Relaxed point defects in CaCu4P2 (P42/mnm)

Each is one defect in a periodic cell, named by the atoms that it adds and removes. Nearby atoms may have rearranged, and its site needn't be the most stable one. Unless it was free, the lattice is the bulk crystal's, which may come from another functional.

One interstitial Cl atom (Ca12ClCu48P24), relaxed in r2SCAN with the lattice free:
85
Lattice="-7.3182 -7.3182 0 -7.3182 7.3182 0 0 0 -11.4618" pbc="T T T"
Cu -11.606 -1.187 -11.442
Cu -10.31 1.133 -11.442
Cu -6.865 -5.276 -10.073
Cu -7.733 -2.096 -10.073
P -5.489 -1.467 -9.717
P -1.79 1.413 -9.717
Cu -2.511 -0.76 -9.632
Cu -4.769 0.706 -9.632
Cu -6.673 2.445 -9.562
Cu -7.925 4.819 -9.562
Ca -10.905 -3.621 -9.528
Cu -9.717 -0.638 -9.515
Cu -12.199 0.584 -9.515
P -8.876 1.576 -9.548
Ca -11.011 3.567 -9.528
P -5.722 5.688 -9.548
Cl -7.299 -3.686 -8.604
Cu -4.251 -1.268 -7.693
Ca -7.234 -0.08 -7.681
Ca -0.046 0.026 -7.681
Cu -3.029 1.214 -7.693
P -5.243 2.055 -7.66
P -9.355 5.209 -7.66
Cu -11.691 -1.156 -7.576
Cu -10.225 1.102 -7.576
Cu -8.486 3.006 -7.647
Cu -6.112 4.258 -7.647
P -9.518 -1.877 -7.492
P -12.398 1.823 -7.492
Cu -8.889 -4.12 -7.135
Cu -5.709 -3.252 -7.135
Cu -2.48 -0.675 -5.766
Cu -4.8 0.621 -5.766
P -5.646 -1.57 -5.689
P -1.634 1.516 -5.689
P -8.822 1.576 -5.691
Cu -6.663 2.416 -5.747
Cu -7.935 4.848 -5.747
P -5.776 5.688 -5.691
Cu -6.718 -4.977 -5.568
Cu -7.88 -2.395 -5.568
Cu -9.742 -0.579 -5.61
Cu -12.174 0.525 -5.61
Ca -10.839 3.558 -5.646
Ca -3.759 3.706 -5.646
Cu -4.226 -1.263 -3.851
Cu -3.054 1.209 -3.851
Cu -8.521 -4.269 -3.813
Cu -6.077 -3.103 -3.813
P -9.379 -2.045 -3.776
Cu -11.603 -1.199 -3.76
Ca -7.272 -0.004 -3.809
Cu -10.313 1.145 -3.76
P -12.537 1.991 -3.776
P -5.263 2.049 -3.832
Cu -8.47 3.009 -3.815
Cu -6.128 4.255 -3.815
P -9.334 5.215 -3.832
Ca -7.325 7.269 -3.809
P -5.658 -1.606 -1.971
Cu -2.468 -0.672 -1.986
Cu -4.812 0.618 -1.986
P -1.621 1.552 -1.971
Cu -6.716 -4.908 -1.933
Cu -7.882 -2.464 -1.933
Cu -9.722 -0.613 -1.896
Cu -12.194 0.559 -1.896
P -8.882 1.596 -1.914
Cu -6.676 2.461 -1.932
Ca -10.935 3.605 -1.938
Ca -3.662 3.659 -1.938
Cu -7.922 4.803 -1.932
P -5.716 5.668 -1.914
Cu -8.59 -4.267 -0.179
Cu -6.008 -3.105 -0.179
P -9.415 -2.033 -0.058
Cu -4.192 -1.243 -0.137
Ca -7.225 0.092 -0.101
Cu -3.088 1.189 -0.137
P -12.501 1.979 -0.058
P -5.243 2.109 -0.055
P -9.355 5.155 -0.055
Ca -7.373 7.172 -0.101
Cu -8.515 2.996 0.001
Cu -6.083 4.268 0.001
